Relaxed surfaces of HfTi3NC3 (P21/m)

Miller indices refer to the conventional cell with roughly a = 5.4 Å, b = 3.1 Å, c = 10.2 Å, beta = 100.1°. A slab's termination, or an adsorbate's site, needn't be the most stable one. Unless it was free, the lattice is the bulk crystal's, which may come from another functional.

A (101) slab (12 C, 4 Hf, 4 N and 12 Ti atoms), relaxed in RPBE:
32
Lattice="3.1401 0 0 0 12.4896 0 0 0 21.747" pbc="T T F"
N 2.355 8.493 7.508
Hf 0.785 10.105 7.535
C 2.355 11.77 7.467
C 2.355 2.373 7.592
C 2.355 5.458 7.57
Ti 0.785 0.859 7.683
Ti 0.785 3.928 7.709
Ti 0.785 6.954 7.707
N 0.785 0.832 9.731
C 0.785 10.072 9.742
Ti 2.355 2.445 9.79
C 0.785 3.918 9.789
Ti 2.355 5.469 9.812
C 0.785 7.006 9.76
Ti 2.355 8.516 9.798
Hf 2.355 11.673 9.76
Ti 0.785 3.973 11.949
Ti 0.785 7.021 11.935
Hf 0.785 0.817 11.987
C 2.355 2.418 12.005
C 2.355 5.483 11.987
C 2.355 8.571 11.958
Ti 0.785 10.044 11.957
N 2.355 11.658 12.016
Ti 2.355 5.535 14.04
Ti 2.355 8.561 14.038
Ti 2.355 11.63 14.064
Hf 2.355 2.384 14.212
N 0.785 3.996 14.239
C 0.785 7.032 14.177
C 0.785 10.117 14.155
C 0.785 0.72 14.28

A (101) slab with N added as an adsorbate (24 C, 8 Hf, 9 N and 24 Ti atoms), relaxed in RPBE with the first 32 atoms held:
65
Lattice="6.2802 0 0 0 12.4896 0 0 0 21.747" pbc="T T F"
C 2.355 11.77 6.217
C 5.495 11.77 6.217
C 2.355 2.373 6.342
C 5.495 2.373 6.342
C 2.355 5.458 6.32
C 5.495 5.458 6.32
N 2.355 8.493 6.258
N 5.495 8.493 6.258
Hf 0.785 10.105 6.285
Hf 3.925 10.105 6.285
Ti 0.785 0.859 6.433
Ti 3.925 0.859 6.433
Ti 0.785 3.928 6.459
Ti 3.925 3.928 6.459
Ti 0.785 6.954 6.457
Ti 3.925 6.954 6.457
N 0.785 0.832 8.481
N 3.925 0.832 8.481
Ti 2.355 2.445 8.54
Ti 5.495 2.445 8.54
C 0.785 3.918 8.539
C 3.925 3.918 8.539
C 0.785 7.006 8.51
C 3.925 7.006 8.51
Ti 2.355 8.516 8.548
Ti 5.495 8.516 8.548
C 0.785 10.072 8.492
C 3.925 10.072 8.492
Hf 2.355 11.673 8.51
Hf 5.495 11.673 8.51
Ti 2.355 5.469 8.562
Ti 5.495 5.469 8.562
Hf 3.925 0.831 10.742
C 2.362 2.42 10.749
C 5.489 2.42 10.749
Ti 0.785 3.977 10.712
Ti 3.925 3.965 10.694
C 2.356 5.482 10.729
C 5.494 5.482 10.729
Ti 0.785 7.021 10.668
Ti 3.925 7.015 10.677
C 2.353 8.562 10.699
C 5.497 8.562 10.699
Ti 0.785 10.03 10.695
Ti 3.925 10.025 10.674
Hf 0.785 0.819 10.787
N 2.359 11.647 10.765
N 5.491 11.647 10.765
Ti 2.346 5.549 12.779
Ti 5.505 5.549 12.779
Ti 2.347 8.538 12.777
Ti 5.503 8.538 12.777
Ti 2.422 11.553 12.785
Ti 5.428 11.553 12.785
N 0.785 4.049 12.921
C 0.785 7.028 12.919
C 3.925 7.035 12.926
C 0.785 10.099 12.917
C 3.925 10.099 12.895
C 3.925 0.698 13.014
Hf 2.373 2.432 13
Hf 5.477 2.432 13
N 3.925 3.982 13.017
C 0.785 0.683 13.082
N 0.785 1.379 14.21

A (101) slab with N added as an adsorbate (24 C, 8 Hf, 9 N and 24 Ti atoms), relaxed in RPBE with the first 32 atoms held:
65
Lattice="6.2802 0 0 0 12.4896 0 0 0 21.747" pbc="T T F"
C 2.355 11.77 6.217
C 5.495 11.77 6.217
C 2.355 2.373 6.342
C 5.495 2.373 6.342
C 2.355 5.458 6.32
C 5.495 5.458 6.32
N 2.355 8.493 6.258
N 5.495 8.493 6.258
Hf 0.785 10.105 6.285
Hf 3.925 10.105 6.285
Ti 0.785 0.859 6.433
Ti 3.925 0.859 6.433
Ti 0.785 3.928 6.459
Ti 3.925 3.928 6.459
Ti 0.785 6.954 6.457
Ti 3.925 6.954 6.457
N 0.785 0.832 8.481
N 3.925 0.832 8.481
Ti 2.355 2.445 8.54
Ti 5.495 2.445 8.54
C 0.785 3.918 8.539
C 3.925 3.918 8.539
C 0.785 7.006 8.51
C 3.925 7.006 8.51
Ti 2.355 8.516 8.548
Ti 5.495 8.516 8.548
C 0.785 10.072 8.492
C 3.925 10.072 8.492
Hf 2.355 11.673 8.51
Hf 5.495 11.673 8.51
Ti 2.355 5.469 8.562
Ti 5.495 5.469 8.562
Hf 3.925 0.808 10.738
C 2.356 2.419 10.748
C 5.494 2.419 10.748
Ti 0.785 3.974 10.684
Ti 3.925 3.97 10.694
C 2.354 5.48 10.728
C 5.496 5.48 10.728
Ti 0.785 7.016 10.675
Ti 3.925 7.004 10.659
C 2.359 8.572 10.711
C 5.492 8.572 10.711
Ti 3.925 10.048 10.704
Hf 0.785 0.808 10.756
Ti 0.785 10.08 10.754
N 2.363 11.664 10.76
N 5.488 11.664 10.76
Ti 2.343 5.521 12.777
Ti 5.507 5.521 12.777
Ti 2.417 8.498 12.766
Ti 5.434 8.498 12.766
C 0.785 7.022 12.932
C 3.925 7.032 12.915
C 0.785 10.091 12.948
C 3.925 10.116 12.899
Ti 2.403 11.672 12.876
Ti 5.447 11.672 12.876
C 3.925 0.719 13.044
C 0.785 0.806 13.007
Hf 2.351 2.406 12.955
Hf 5.499 2.406 12.955
N 0.785 4.006 12.979
N 3.925 4.015 12.986
N 0.785 10.786 14.049

A (11-3) slab (24 C, 8 Hf, 8 N and 24 Ti atoms), relaxed in RPBE:
64
Lattice="6.2775 0 0 -0.0115 12.4836 0 0 0 21.776" pbc="T T F"
Hf 0.782 0.764 7.548
C 2.364 2.441 7.48
N 5.485 2.4 7.513
C 2.348 11.63 7.493
N 5.478 11.658 7.536
Hf 3.921 0.767 7.569
C 2.355 5.514 7.606
C 5.483 5.519 7.587
C 2.345 8.597 7.585
C 5.488 8.59 7.583
Ti 0.785 4.02 7.673
Ti 3.903 4.03 7.703
Ti 0.779 7.079 7.724
Ti 3.915 7.078 7.728
Ti 0.778 10.104 7.706
Ti 3.917 10.109 7.71
C 0.781 0.736 9.745
N 3.926 0.761 9.72
C 0.785 4.002 9.742
N 3.915 3.979 9.738
Hf 2.34 2.358 9.773
Hf 5.503 2.357 9.774
Ti 2.333 5.589 9.8
Ti 5.497 5.582 9.81
C 0.781 7.075 9.811
C 3.913 7.071 9.814
Ti 2.345 8.619 9.826
Ti 5.486 8.619 9.823
C 0.774 10.165 9.777
C 3.918 10.167 9.777
Ti 2.335 11.658 9.8
Ti 5.495 11.653 9.81
Ti 3.915 10.177 11.95
Ti 0.775 0.731 11.966
Ti 3.939 0.724 11.976
N 2.357 2.334 12.038
C 5.487 2.311 12.034
Hf 0.769 3.956 12.002
Hf 3.932 3.955 12.002
C 5.491 5.577 12.031
Ti 0.765 7.143 11.966
Ti 3.926 7.139 11.976
C 2.343 8.63 11.999
C 5.487 8.632 11.999
Ti 0.774 10.178 11.953
C 2.348 11.726 11.962
C 5.48 11.722 11.965
N 2.346 5.552 12.056
Ti 2.346 11.718 14.048
Ti 2.369 2.283 14.073
Ti 5.486 2.293 14.103
Ti 2.344 8.687 14.066
Ti 5.482 8.693 14.07
Ti 5.482 11.717 14.052
C 0.789 0.794 14.189
C 3.917 0.799 14.17
Hf 2.351 5.546 14.207
Hf 5.49 5.549 14.228
N 0.782 7.139 14.24
C 0.772 10.206 14.193
C 3.915 10.199 14.191
N 0.787 3.913 14.263
C 3.908 3.872 14.296
C 3.912 7.166 14.283

A (11-3) slab with N added as an adsorbate (24 C, 8 Hf, 9 N and 24 Ti atoms), relaxed in RPBE with the first 32 atoms held:
65
Lattice="6.2775 0 0 -0.0115 12.4836 0 0 0 21.776" pbc="T T F"
C 2.364 2.441 6.23
C 2.348 11.63 6.243
Hf 0.782 0.764 6.298
Hf 3.921 0.767 6.319
N 5.485 2.4 6.263
C 5.483 5.519 6.337
C 2.345 8.597 6.335
C 5.488 8.59 6.333
N 5.478 11.658 6.286
Ti 0.785 4.02 6.423
C 2.355 5.514 6.356
Ti 3.903 4.03 6.453
Ti 0.779 7.079 6.474
Ti 3.915 7.078 6.478
Ti 0.778 10.104 6.456
Ti 3.917 10.109 6.46
C 0.781 0.736 8.495
N 3.926 0.761 8.47
Hf 2.34 2.358 8.523
Hf 5.503 2.357 8.524
C 0.785 4.002 8.492
N 3.915 3.979 8.488
C 0.774 10.165 8.527
C 3.918 10.167 8.527
Ti 2.333 5.589 8.55
Ti 5.497 5.582 8.56
C 0.781 7.075 8.561
C 3.913 7.071 8.564
Ti 2.345 8.619 8.576
Ti 5.486 8.619 8.573
Ti 2.335 11.658 8.55
Ti 5.495 11.653 8.56
Ti 0.775 0.71 10.684
Ti 3.942 0.709 10.712
Ti 0.767 7.129 10.717
Ti 3.927 7.137 10.735
C 2.342 8.627 10.738
C 5.49 8.629 10.738
Ti 0.775 10.17 10.694
Ti 3.918 10.176 10.683
C 2.35 11.715 10.701
C 5.479 11.71 10.705
N 2.351 2.32 10.783
C 5.492 2.299 10.783
Hf 0.772 3.968 10.766
Hf 3.932 3.954 10.816
N 2.333 5.557 10.795
C 5.5 5.579 10.776
Ti 2.297 2.2 12.791
Ti 5.552 2.217 12.829
Ti 2.35 8.699 12.802
Ti 5.482 8.704 12.805
Ti 2.357 11.692 12.784
Ti 5.474 11.693 12.788
C 0.792 0.769 12.927
C 3.917 0.778 12.928
C 0.775 10.205 12.937
C 3.916 10.189 12.933
N 0.797 3.884 13.007
Hf 2.357 5.594 13.008
Hf 5.5 5.595 13.025
N 0.789 7.128 13.01
C 3.918 7.207 12.966
C 3.92 3.839 13.061
N 3.906 4.478 14.228

A (11-3) slab with N added as an adsorbate (24 C, 8 Hf, 9 N and 24 Ti atoms), relaxed in RPBE with the first 32 atoms held:
65
Lattice="6.2775 0 0 -0.0115 12.4836 0 0 0 21.776" pbc="T T F"
C 2.364 2.441 6.23
C 2.348 11.63 6.243
Hf 0.782 0.764 6.298
Hf 3.921 0.767 6.319
N 5.485 2.4 6.263
C 5.483 5.519 6.337
C 2.345 8.597 6.335
C 5.488 8.59 6.333
N 5.478 11.658 6.286
Ti 0.785 4.02 6.423
C 2.355 5.514 6.356
Ti 3.903 4.03 6.453
Ti 0.779 7.079 6.474
Ti 3.915 7.078 6.478
Ti 0.778 10.104 6.456
Ti 3.917 10.109 6.46
C 0.781 0.736 8.495
N 3.926 0.761 8.47
Hf 2.34 2.358 8.523
Hf 5.503 2.357 8.524
C 0.785 4.002 8.492
N 3.915 3.979 8.488
C 0.774 10.165 8.527
C 3.918 10.167 8.527
Ti 2.333 5.589 8.55
Ti 5.497 5.582 8.56
C 0.781 7.075 8.561
C 3.913 7.071 8.564
Ti 2.345 8.619 8.576
Ti 5.486 8.619 8.573
Ti 2.335 11.658 8.55
Ti 5.495 11.653 8.56
Ti 3.936 0.728 10.719
Ti 0.776 0.755 10.739
Ti 0.765 7.143 10.701
Ti 3.926 7.134 10.719
C 2.342 8.627 10.739
C 5.487 8.629 10.739
Ti 0.773 10.173 10.694
Ti 3.916 10.161 10.673
C 2.349 11.725 10.716
C 5.478 11.722 10.717
N 2.362 2.335 10.786
C 5.484 2.31 10.791
Hf 0.769 3.947 10.774
Hf 3.93 3.943 10.751
N 2.345 5.557 10.797
C 5.488 5.58 10.772
Ti 2.333 8.673 12.803
Ti 5.494 8.677 12.807
Ti 5.42 11.649 12.778
Ti 2.406 11.65 12.778
C 3.915 0.793 12.925
Ti 2.425 2.319 12.89
Ti 5.415 2.327 12.912
Hf 2.347 5.57 12.946
C 0.772 10.198 12.944
C 3.913 10.193 12.933
C 0.78 0.744 13.024
N 0.788 4.018 12.981
Hf 5.495 5.57 12.969
N 0.782 7.151 12.981
C 3.913 7.183 13.029
C 3.908 3.862 13.06
N 0.809 1.518 14.065

A (11-3) slab with N added as an adsorbate (24 C, 8 Hf, 9 N and 24 Ti atoms), relaxed in RPBE with the first 32 atoms held:
65
Lattice="6.2775 0 0 -0.0115 12.4836 0 0 0 21.776" pbc="T T F"
C 2.364 2.441 6.23
C 2.348 11.63 6.243
Hf 0.782 0.764 6.298
Hf 3.921 0.767 6.319
N 5.485 2.4 6.263
C 5.483 5.519 6.337
C 2.345 8.597 6.335
C 5.488 8.59 6.333
N 5.478 11.658 6.286
Ti 0.785 4.02 6.423
C 2.355 5.514 6.356
Ti 3.903 4.03 6.453
Ti 0.779 7.079 6.474
Ti 3.915 7.078 6.478
Ti 0.778 10.104 6.456
Ti 3.917 10.109 6.46
C 0.781 0.736 8.495
N 3.926 0.761 8.47
Hf 2.34 2.358 8.523
Hf 5.503 2.357 8.524
C 0.785 4.002 8.492
N 3.915 3.979 8.488
C 0.774 10.165 8.527
C 3.918 10.167 8.527
Ti 2.333 5.589 8.55
Ti 5.497 5.582 8.56
C 0.781 7.075 8.561
C 3.913 7.071 8.564
Ti 2.345 8.619 8.576
Ti 5.486 8.619 8.573
Ti 2.335 11.658 8.55
Ti 5.495 11.653 8.56
Ti 0.775 0.731 10.714
Ti 3.94 0.717 10.704
Ti 0.768 7.135 10.721
Ti 3.922 7.108 10.74
C 2.342 8.626 10.75
C 5.488 8.627 10.749
Ti 0.774 10.186 10.676
Ti 3.916 10.173 10.693
C 2.348 11.728 10.703
C 5.481 11.724 10.705
N 2.357 2.329 10.776
C 5.489 2.308 10.775
Hf 0.772 3.969 10.756
Hf 3.932 3.969 10.768
N 2.346 5.551 10.799
C 5.49 5.577 10.785
Ti 2.38 2.261 12.811
Ti 5.476 2.27 12.842
Ti 2.287 8.741 12.794
Ti 5.54 8.745 12.796
Ti 2.354 11.728 12.787
Ti 5.475 11.728 12.79
C 0.79 0.782 12.927
C 3.918 0.793 12.915
C 0.775 10.209 12.945
C 3.917 10.209 12.934
C 3.909 3.799 12.999
N 0.788 3.927 13.048
Hf 2.336 5.487 13.032
Hf 5.517 5.494 13.045
N 0.787 7.13 12.987
C 3.919 7.258 13.188
N 3.901 6.443 14.248
